Relaxed structures from a DFT study of gaseous In(vinyl); name: vinylindium

They can include metastable forms and fragments. An ion may have rearranged or come apart. Learned potentials proposed many of the starting structures.

The neutral form of In(vinyl) (2 C, 3 H and 1 In atoms, singlet), relaxed in ωB97X-D3(BJ):
6
pbc="F F F"
In -1.275 1.799 -0.897
C 0.629 -0.164 0.296
C -0.606 -0.195 -0.214
H 1.208 0.763 0.352
H 1.149 -1.038 0.691
H -1.105 -1.165 -0.227

The cation of In(vinyl) (2 C, 3 H and 1 In atoms, charge +1, doublet), relaxed in ωB97X-D3(BJ):
6
pbc="F F F"
In -1.323 1.798 -0.914
C 0.678 -0.178 0.321
C -0.533 -0.213 -0.183
H 1.291 0.715 0.402
H 1.129 -1.099 0.694
H -1.242 -1.023 -0.321

The anion of In(vinyl) (2 C, 3 H and 1 In atoms, charge -1, doublet), relaxed in ωB97X-D3(BJ):
6
pbc="F F F"
In -2.184 -0.811 -0.922
C 0.614 0.439 -0.104
C -0.31 -0.439 0.305
H 0.561 0.897 -1.094
H 1.471 0.753 0.502
H -0.15 -0.839 1.314
